Relaxed surfaces of SnTa2O6 (C2/c)

Miller indices refer to the conventional cell with roughly a = 17.1 Å, b = 4.9 Å, c = 5.5 Å, beta = 91.0°. A slab's termination, or an adsorbate's site, needn't be the most stable one. Unless it was free, the lattice is the bulk crystal's, which may come from another functional.

A (100) slab (24 O, 4 Sn and 8 Ta atoms), relaxed in r2SCAN:
36
Lattice="4.8704 0 0 0 5.5554 0 0 0 31.0844" pbc="T T F"
O 0.037 0.383 7.44
O 4.833 3.161 7.44
Ta 3.803 1.73 8.269
Ta 1.067 4.508 8.269
O 2.459 0.314 8.417
O 2.412 3.092 8.417
O 4.446 1.85 10.019
O 0.425 4.628 10.019
Sn 1.128 0.974 11.229
Sn 3.743 3.752 11.229
O 4.499 0.08 12.495
O 0.371 2.858 12.495
O 2.623 1.896 13.707
O 2.247 4.674 13.707
Ta 3.687 0.425 14.159
Ta 1.183 3.203 14.159
O 0.296 1.454 15.01
O 4.574 4.232 15.01
O 2.731 0.292 16.074
O 2.139 3.069 16.074
Ta 1.252 1.321 16.926
Ta 3.618 4.098 16.926
O 4.682 2.628 17.378
O 0.188 5.405 17.378
O 2.064 1.666 18.589
O 2.807 4.443 18.589
Sn 3.563 0.771 19.855
Sn 1.308 3.549 19.855
O 2.86 2.673 21.066
O 2.01 5.451 21.066
O 0.024 1.432 22.667
O 4.847 4.21 22.667
Ta 1.368 0.016 22.815
Ta 3.502 2.793 22.815
O 2.473 1.363 23.644
O 2.398 4.141 23.644
